Relaxed surfaces of HgAg7Te2SO8As (P21)

Miller indices refer to the conventional cell with roughly a = 8.8 Å, b = 8.8 Å, c = 8.8 Å, beta = 90.0°. A slab's termination, or an adsorbate's site, needn't be the most stable one. Unless it was free, the lattice is the bulk crystal's, which may come from another functional.

A (100) slab (28 Ag, 4 As, 4 Hg, 32 O, 4 S and 8 Te atoms), relaxed in r2SCAN with the first 41 atoms held:
80
Lattice="8.7344 0 0 0 8.7636 0 0 0 31.7141" pbc="T T F"
O 2.07 4.386 11.449
O 0.175 2.286 11.666
Ag 4.249 5.893 11.659
Te 2.873 8.278 11.947
As 1.099 3.48 12.454
Ag 6.87 2.29 12.76
O 8.702 4.409 13.344
O 6.359 6.639 13.497
Ag 5.23 8.712 13.47
O 1.992 2.603 13.637
Hg 4.247 2.565 13.576
Hg 8.614 6.676 13.558
Ag 0.863 0.53 13.664
O 4.335 4.833 13.79
Ag 2.503 6.952 14.374
As 5.467 5.762 14.68
Te 7.24 0.963 15.186
Ag 8.616 3.349 15.474
O 4.542 6.955 15.467
O 6.437 4.855 15.685
O 4.043 2.312 16.03
O 2.403 0.508 16.059
Ag 0.328 7.787 16.175
Te 1.621 5.314 16.471
S 3.237 1.38 16.886
Ag 6.162 2.808 17.063
O 4.2 0.587 17.712
Ag 7.886 5.18 17.677
O 2.412 2.207 17.813
Ag 4.389 6.948 17.786
Ag 0.021 2.532 18.177
O 6.779 7.273 18.15
O 8.567 0.13 18.251
Ag 3.519 4.3 18.286
Ag 1.795 6.672 18.901
S 7.604 8.1 19.077
Te 5.988 4.167 19.492
Ag 4.695 1.694 19.788
O 6.77 0.209 19.904
O 8.41 7.168 19.934
O 2.07 4.625 20.279
O 2.822 0.704 7.016
O 4.291 2.601 7.42
Te 1.503 4.957 7.522
Ag 1.988 7.549 7.566
S 3.751 1.358 7.965
O 4.886 0.443 8.33
Ag 6.915 1.982 9.021
Ag 3.746 4.384 9.036
Ag 7.966 4.846 8.997
O 8.246 0.106 9.237
Ag 4.417 7.118 9.178
O 3.001 1.631 9.254
O 6.809 6.91 9.26
Ag 0.954 2.755 9.41
Ag 1.81 6.308 10.047
S 7.532 7.906 10.116
Te 5.964 3.964 10.642
Ag 4.627 1.526 11.009
O 8.519 7.164 10.964
O 6.564 8.603 10.986
Ag 4.267 6.143 20.511
O 0.123 2.683 20.553
Te 2.865 8.547 20.69
As 1.139 3.777 21.382
Ag 6.869 2.369 21.521
O 6.159 6.78 22.201
Hg 4.315 2.892 22.332
Ag 5.127 0.223 22.397
Ag 0.912 0.688 22.404
O 2.058 2.734 22.407
O 0.227 4.788 22.424
Hg 8.399 7.02 22.395
O 4.152 5.042 22.827
Ag 2.396 7.011 22.98
As 5.314 6.105 23.558
Te 7.389 0.97 23.918
Ag 7.435 3.617 23.968
O 4.343 7.353 24.141
O 6.4 5.407 24.605

A (010) slab (28 Ag, 4 As, 4 Hg, 32 O, 4 S and 8 Te atoms), relaxed in r2SCAN with the first 40 atoms held:
80
Lattice="8.7636 0 0 0.2389 8.8295 0 0 0 31.5361" pbc="T T F"
O 0.269 2.492 11.567
O 1.968 4.246 11.576
Ag 6.713 0.807 11.667
Te 8.278 7.21 12.037
S 1.141 3.319 12.401
Ag 4.061 4.719 12.683
O 2.074 2.463 13.208
Hg 2.327 0.009 13.411
O 0.348 4.145 13.365
Ag 5.893 6.922 13.413
O 4.594 0.223 13.5
Ag 6.709 4.219 13.553
O 6.716 1.901 13.707
Ag 1.455 6.221 13.86
Ag 8.712 8.732 14.394
As 5.523 1.113 14.631
Te 3.928 5.925 15.152
Ag 2.569 3.496 15.326
O 6.639 8.759 15.523
O 4.617 2.118 15.602
O 7.034 4.584 15.943
O 8.734 6.337 15.934
Ag 2.29 8.023 16.034
Te 0.724 1.62 16.404
S 7.861 5.51 16.769
Ag 4.941 4.11 17.051
O 6.929 6.367 17.575
O 8.654 4.684 17.732
Ag 3.11 1.908 17.78
Hg 6.676 8.82 17.779
Ag 2.293 4.61 17.92
O 4.409 8.606 17.867
O 2.286 6.929 18.074
Ag 7.548 2.608 18.227
Ag 0.291 0.097 18.761
As 3.48 7.716 18.998
Te 5.075 2.904 19.519
Ag 6.433 5.334 19.694
O 2.364 0.07 19.89
O 4.386 6.712 19.969
O 8.497 6.069 6.962
O 6.896 4.287 7.452
Te 0.748 1.568 7.62
Ag 1.113 7.685 7.791
S 7.508 5.534 7.906
O 6.399 6.531 8.156
Ag 3.1 1.923 9.034
Ag 7.248 2.42 9
Ag 3.917 4.745 9.131
O 2.717 6.622 9.112
O 4.484 8.752 9.12
O 8.189 5.319 9.244
Hg 6.743 8.501 9.188
Ag 1.189 3.852 9.257
Ag 0.273 0.282 10.112
As 3.6 7.676 10.125
Te 5.094 2.889 10.691
Ag 6.514 5.246 10.964
O 4.625 6.793 11.113
O 2.552 8.664 11.059
Ag 6.655 0.746 20.399
O 0.086 2.683 20.377
O 2.101 4.026 20.517
Te 8.287 7.157 20.708
S 1.06 3.296 21.299
Ag 4.1 4.865 21.46
O 4.903 0.433 22.037
Hg 3.132 8.461 22.138
O 1.679 2.261 22.167
Ag 6.705 3.972 22.165
O 0.355 4.3 22.178
Ag 0.179 0.409 22.386
Ag 1.476 6.34 22.461
Ag 6.141 6.68 22.482
O 7.071 1.814 22.642
As 5.881 0.843 23.426
Ag 4.292 3.571 23.9
Te 3.779 6.155 23.967
O 6.898 8.295 23.95
O 4.945 1.677 24.531
